Relaxed structures: Fddd TiGe2(111) on P63/mmc NiSb(10-11)

4 cells of TiGe2(111) on 4 of NiSb(10-11), with [2-1-1] along [1-210]; the film is strained by +0.3% and −1.4% in the plane and +0.7% along its normal. The learned potential PET-MAD placed the film on the substrate, for up to three pairs of terminations. DFT then relaxed up to 6 Å on each side of the interface, with the rest of the substrate held and the rest of the film rigid, and the same atoms of each slab alone.

The interface (48 Ge, 40 Ni, 40 Sb and 24 Ti atoms), relaxed in r2SCAN+rVV10:
152
Lattice="-7.8296 0 0 0 -12.2507 0 0 0 38.4" pbc="T T F"
Sb -5.875 -6.935 6.763
Sb -1.961 -6.935 6.763
Sb -3.918 -0.81 6.763
Sb -0.003 -0.81 6.763
Ni -5.875 -11.436 7.228
Ni -1.96 -11.436 7.228
Sb -3.917 -9.847 7.221
Sb -0.002 -9.847 7.221
Ni -3.917 -5.311 7.228
Ni -0.002 -5.311 7.228
Sb -5.874 -3.722 7.221
Sb -1.959 -3.722 7.221
Ni -3.92 -7.509 8.44
Ni -0.005 -7.509 8.44
Ni -5.877 -1.384 8.44
Ni -1.962 -1.384 8.44
Sb -5.874 -11.303 9.666
Sb -1.959 -11.303 9.666
Sb -3.916 -5.178 9.666
Sb -0.001 -5.178 9.666
Ni -3.917 -9.635 9.846
Ni -0.002 -9.635 9.846
Ni -5.874 -3.51 9.846
Ni -1.959 -3.51 9.846
Sb -5.875 -7.926 10.047
Sb -1.96 -7.926 10.047
Sb -3.917 -1.801 10.047
Sb -0.003 -1.801 10.047
Ni -3.916 -11.755 11.285
Ni -0.001 -11.755 11.285
Ni -5.873 -5.629 11.285
Ni -1.959 -5.629 11.285
Sb -3.915 -9.442 12.437
Sb 0 -9.442 12.437
Sb -5.872 -3.316 12.437
Sb -1.957 -3.316 12.437
Ni -5.872 -7.754 12.672
Ni -1.957 -7.754 12.672
Ni -3.915 -1.629 12.672
Ni 0 -1.629 12.672
Sb -5.872 -12.192 12.907
Sb -1.957 -12.192 12.907
Sb -3.915 -6.066 12.907
Sb 0 -6.066 12.907
Ni -5.872 -9.878 14.084
Ni -1.957 -9.878 14.084
Ni -3.915 -3.753 14.084
Ni 0 -3.753 14.084
Sb -5.872 -7.584 15.307
Sb -1.967 -7.574 15.27
Sb -3.921 -1.463 15.275
Sb -0.003 -1.433 15.271
Ni -5.852 -12.01 15.512
Ni -1.973 -12.021 15.464
Ni -3.91 -5.904 15.485
Ni -0.017 -5.887 15.503
Sb -7.825 -10.336 15.682
Sb -5.865 -4.216 15.704
Sb -1.982 -4.19 15.737
Sb -3.913 -10.303 15.753
Ni -3.885 -8.014 16.941
Ni -0.033 -8.007 16.9
Ni -5.82 -1.885 16.893
Ni -2.035 -1.873 16.906
Sb -5.715 -11.874 18.146
Sb -1.962 -11.794 18.067
Sb -3.903 -5.674 18.094
Sb -0.098 -5.712 18.107
Ni -7.748 -10.107 18.194
Ni -5.88 -3.973 18.238
Ni -1.974 -4.016 18.326
Sb -0.037 -2.316 18.384
Ni -3.909 -10.099 18.454
Sb -5.864 -8.443 18.556
Sb -1.917 -8.547 18.661
Sb -3.875 -2.386 18.866
Ni -7.7 -12.103 19.576
Ni -6.019 -6.186 19.691
Ni -1.961 -6.303 19.79
Ni -3.844 -0.021 19.862
Ge -6.293 -3.884 20.481
Ge -7.569 -9.963 20.581
Ge -3.979 -6.803 20.816
Ge -1.712 -12.219 20.938
Ge -4.116 -10.135 20.968
Ge -7.597 -1.605 21.024
Ge -0.202 -6.768 21.282
Ge -4.108 -3.845 21.633
Ti -2.056 -8.602 21.691
Ti -6.004 -11.843 21.873
Ti -2.035 -2.544 21.977
Ti -5.889 -5.71 22.198
Ti -6.842 -8.763 22.847
Ge -0.504 -4.682 22.943
Ge -4.423 -1.586 22.933
Ti -2.978 -11.772 22.972
Ti -2.842 -5.696 22.957
Ti -6.697 -2.738 23.002
Ge -0.562 -10.866 23.101
Ge -4.444 -7.856 23.142
Ge -5.215 -10.669 24.03
Ge -1.259 -7.634 24.009
Ge -1.263 -1.48 24.126
Ge -5.121 -4.567 24.269
Ge -2.802 -9.705 24.471
Ge -6.741 -6.717 24.534
Ge -2.754 -3.604 24.503
Ge -6.715 -0.536 24.451
Ge -7.593 -9.765 25.393
Ge -3.665 -6.74 25.419
Ge -7.597 -3.654 25.419
Ge -3.675 -0.574 25.389
Ti -1.326 -11.775 25.817
Ti -5.243 -8.738 25.819
Ti -1.325 -5.665 25.777
Ti -5.247 -2.555 25.823
Ti -6.06 -11.736 26.772
Ti -2.145 -8.673 26.772
Ti -6.06 -5.611 26.772
Ti -2.145 -2.548 26.772
Ge -3.704 -10.741 27.061
Ge -7.619 -7.678 27.061
Ge -3.704 -4.615 27.061
Ge -7.619 -1.553 27.061
Ge -0.602 -10.689 28.075
Ge -4.517 -7.627 28.075
Ge -0.602 -4.564 28.075
Ge -4.517 -1.501 28.075
Ge -6.049 -9.726 28.443
Ge -2.134 -6.663 28.443
Ge -6.049 -3.6 28.443
Ge -2.134 -0.538 28.443
Ge -2.932 -9.641 29.238
Ge -6.847 -6.578 29.238
Ge -2.932 -3.515 29.238
Ge -6.847 -0.453 29.238
Ti -4.483 -11.72 29.749
Ti -0.568 -8.658 29.749
Ti -4.483 -5.595 29.749
Ti -0.568 -2.532 29.749
Ti -1.324 -11.655 30.62
Ti -5.239 -8.593 30.62
Ti -1.324 -5.53 30.62
Ti -5.239 -2.467 30.62
Ge -6.846 -10.511 31.066
Ge -2.931 -7.448 31.066
Ge -6.846 -4.386 31.066
Ge -2.931 -1.323 31.066
Ge -3.102 -10.009 31.696
Ge -7.017 -6.946 31.696
Ge -3.102 -3.883 31.696
Ge -7.017 -0.821 31.696

The strained slab of Fddd TiGe2(111) alone (48 Ge and 24 Ti atoms), relaxed in r2SCAN+rVV10:
72
Lattice="-7.8296 0 0 0 -12.2507 0 0 0 24" pbc="T T F"
Ge -0.45 -10.516 6.542
Ge -4.365 -7.454 6.542
Ge -0.451 -4.391 6.542
Ge -4.366 -1.329 6.542
Ge -4.486 -9.992 7.156
Ge -0.571 -6.929 7.156
Ge -4.486 -3.867 7.156
Ge -0.571 -0.804 7.156
Ti -6.085 -11.892 7.664
Ti -2.17 -8.829 7.664
Ti -6.085 -5.766 7.664
Ti -2.17 -2.704 7.664
Ti -2.894 -11.818 8.543
Ti -6.809 -8.755 8.543
Ti -2.894 -5.692 8.543
Ti -6.809 -2.63 8.543
Ge -0.543 -10.835 8.999
Ge -4.457 -7.772 8.999
Ge -0.543 -4.71 8.999
Ge -4.457 -1.647 8.999
Ge -5.219 -10.742 9.811
Ge -1.304 -7.68 9.811
Ge -5.219 -4.617 9.811
Ge -1.304 -1.554 9.811
Ge -2.864 -9.767 10.2
Ge -6.778 -6.704 10.2
Ge -2.864 -3.642 10.2
Ge -6.778 -0.579 10.2
Ge -7.585 -9.743 11.191
Ge -3.67 -6.681 11.191
Ge -7.585 -3.618 11.191
Ge -3.67 -0.555 11.191
Ti -1.322 -11.797 11.504
Ti -5.237 -8.734 11.504
Ti -1.322 -5.671 11.504
Ti -5.237 -2.609 11.504
Ti -6.08 -11.753 12.497
Ti -2.166 -8.69 12.497
Ti -6.08 -5.628 12.497
Ti -2.166 -2.565 12.497
Ge -3.725 -10.757 12.786
Ge -7.639 -7.695 12.786
Ge -3.725 -4.632 12.786
Ge -7.639 -1.569 12.786
Ge -0.623 -10.706 13.8
Ge -4.537 -7.643 13.8
Ge -0.623 -4.581 13.8
Ge -4.537 -1.518 13.8
Ge -6.069 -9.742 14.168
Ge -2.155 -6.68 14.168
Ge -6.069 -3.617 14.168
Ge -2.155 -0.554 14.168
Ge -2.952 -9.657 14.963
Ge -6.867 -6.595 14.963
Ge -2.952 -3.532 14.963
Ge -6.867 -0.469 14.963
Ti -4.503 -11.737 15.474
Ti -0.589 -8.674 15.474
Ti -4.503 -5.612 15.474
Ti -0.589 -2.549 15.474
Ti -1.345 -11.672 16.345
Ti -5.26 -8.61 16.345
Ti -1.345 -5.547 16.345
Ti -5.26 -2.484 16.345
Ge -6.867 -10.528 16.791
Ge -2.952 -7.465 16.791
Ge -6.867 -4.403 16.791
Ge -2.952 -1.34 16.791
Ge -3.123 -10.025 17.421
Ge -7.038 -6.963 17.421
Ge -3.123 -3.9 17.421
Ge -7.038 -0.837 17.421

The interface (48 Ge, 40 Ni, 40 Sb and 24 Ti atoms), relaxed in r2SCAN+rVV10:
152
Lattice="-7.8296 0 0 0 -12.2507 0 0 0 38.4" pbc="T T F"
Ni -5.874 -9.238 6.589
Ni -1.959 -9.238 6.589
Ni -3.917 -3.113 6.589
Ni -0.002 -3.113 6.589
Sb -5.874 -6.927 7.304
Sb -1.959 -6.927 7.304
Sb -3.916 -0.802 7.304
Sb -0.001 -0.802 7.304
Ni -5.873 -11.489 7.762
Ni -1.958 -11.489 7.762
Ni -3.916 -5.364 7.762
Ni -0.001 -5.364 7.762
Sb -3.917 -9.838 7.878
Sb -0.002 -9.838 7.878
Sb -5.874 -3.713 7.878
Sb -1.959 -3.713 7.878
Ni -3.92 -7.491 9.058
Ni -0.005 -7.491 9.058
Ni -5.877 -1.366 9.058
Ni -1.962 -1.366 9.058
Sb -5.873 -11.317 10.277
Sb -1.958 -11.317 10.277
Sb -3.915 -5.192 10.277
Sb -0.001 -5.192 10.277
Ni -3.915 -9.617 10.464
Ni 0 -9.617 10.464
Ni -5.872 -3.491 10.464
Ni -1.958 -3.491 10.464
Sb -5.874 -7.927 10.674
Sb -1.959 -7.927 10.674
Sb -3.917 -1.802 10.674
Sb -0.002 -1.802 10.674
Ni -3.915 -11.755 11.872
Ni 0 -11.755 11.872
Ni -5.872 -5.63 11.872
Ni -1.957 -5.63 11.872
Sb -3.915 -9.442 13.049
Sb 0 -9.442 13.049
Sb -5.872 -3.316 13.049
Sb -1.957 -3.316 13.049
Ni -5.872 -7.754 13.284
Ni -1.957 -7.754 13.284
Ni -3.915 -1.629 13.284
Ni 0 -1.629 13.284
Sb -5.872 -12.192 13.519
Sb -1.957 -12.192 13.519
Sb -3.915 -6.066 13.519
Sb 0 -6.066 13.519
Ni -5.885 -9.863 14.7
Ni -1.946 -9.881 14.69
Ni -7.827 -3.747 14.699
Ni -3.928 -3.743 14.685
Sb -5.868 -7.57 15.892
Sb -1.934 -7.576 15.896
Sb -3.927 -1.423 15.866
Sb -0.037 -1.44 15.889
Ni -5.901 -11.999 16.064
Ni -1.964 -11.986 16.11
Ni -7.824 -5.876 16.094
Ni -3.917 -5.892 16.061
Sb -3.912 -10.291 16.313
Sb -1.977 -4.158 16.267
Sb -0.011 -10.328 16.426
Sb -5.861 -4.224 16.35
Ni -3.871 -7.965 17.533
Ni -5.872 -1.88 17.486
Ni -7.805 -7.994 17.55
Ni -2.041 -1.763 17.586
Sb -5.797 -11.758 18.619
Sb -3.841 -5.707 18.714
Sb -0.232 -5.715 18.749
Ni -2.058 -3.954 18.731
Sb -1.949 -11.774 18.825
Ni -3.902 -10.12 18.841
Ni -5.907 -4.188 18.9
Ni -7.816 -10.17 19.034
Sb -7.823 -2.416 19.07
Sb -5.857 -8.452 19.244
Sb -1.905 -8.45 19.215
Sb -4.068 -2.39 19.237
Ge -6.102 -5.91 20.647
Ge -6.914 -0.538 20.901
Ge -1.981 -3.59 20.972
Ge -3.334 -10.203 21.11
Ge -7.269 -9.796 21.499
Ge -3.374 -6.672 21.592
Ge -3.349 -0.577 21.736
Ge -7.254 -3.607 21.76
Ti -1.144 -11.592 22.039
Ti -5.085 -8.55 22.127
Ti -5.005 -2.39 22.064
Ti -1.024 -5.666 22.167
Ti -1.959 -8.63 22.991
Ti -5.794 -11.665 23.078
Ge -3.49 -4.513 23.139
Ge -7.404 -7.645 23.175
Ti -5.826 -5.563 23.16
Ti -1.927 -2.446 23.192
Ge -7.439 -1.422 23.342
Ge -3.494 -10.671 23.562
Ge -0.335 -10.551 24.267
Ge -4.229 -7.482 24.299
Ge -0.334 -4.447 24.34
Ge -4.268 -1.401 24.343
Ge -5.829 -9.548 24.662
Ge -1.859 -6.572 24.674
Ge -5.772 -3.491 24.709
Ge -1.892 -0.374 24.723
Ge -6.641 -6.569 25.608
Ge -2.726 -3.505 25.602
Ge -6.642 -0.4 25.635
Ge -2.713 -9.58 25.703
Ti -4.295 -11.623 26.013
Ti -0.369 -8.569 25.981
Ti -4.29 -5.513 26.004
Ti -0.368 -2.437 26.001
Ti -1.194 -11.584 26.972
Ti -5.109 -8.521 26.972
Ti -1.194 -5.458 26.972
Ti -5.109 -2.396 26.972
Ge -6.668 -10.588 27.261
Ge -2.753 -7.525 27.261
Ge -6.668 -4.463 27.261
Ge -2.753 -1.4 27.261
Ge -3.566 -10.537 28.276
Ge -7.481 -7.474 28.276
Ge -3.566 -4.411 28.276
Ge -7.481 -1.349 28.276
Ge -1.183 -9.573 28.644
Ge -5.098 -6.511 28.644
Ge -1.183 -3.448 28.644
Ge -5.098 -0.385 28.644
Ge -5.896 -9.488 29.439
Ge -1.981 -6.425 29.439
Ge -5.896 -3.363 29.439
Ge -1.981 -0.3 29.439
Ti -7.447 -11.568 29.95
Ti -3.532 -8.505 29.95
Ti -7.447 -5.442 29.95
Ti -3.532 -2.38 29.95
Ti -4.288 -11.503 30.821
Ti -0.374 -8.44 30.821
Ti -4.288 -5.378 30.821
Ti -0.374 -2.315 30.821
Ge -1.98 -10.359 31.266
Ge -5.895 -7.296 31.266
Ge -1.98 -4.233 31.266
Ge -5.895 -1.171 31.266
Ge -6.066 -9.856 31.897
Ge -2.151 -6.793 31.897
Ge -6.066 -3.731 31.897
Ge -2.151 -0.668 31.897
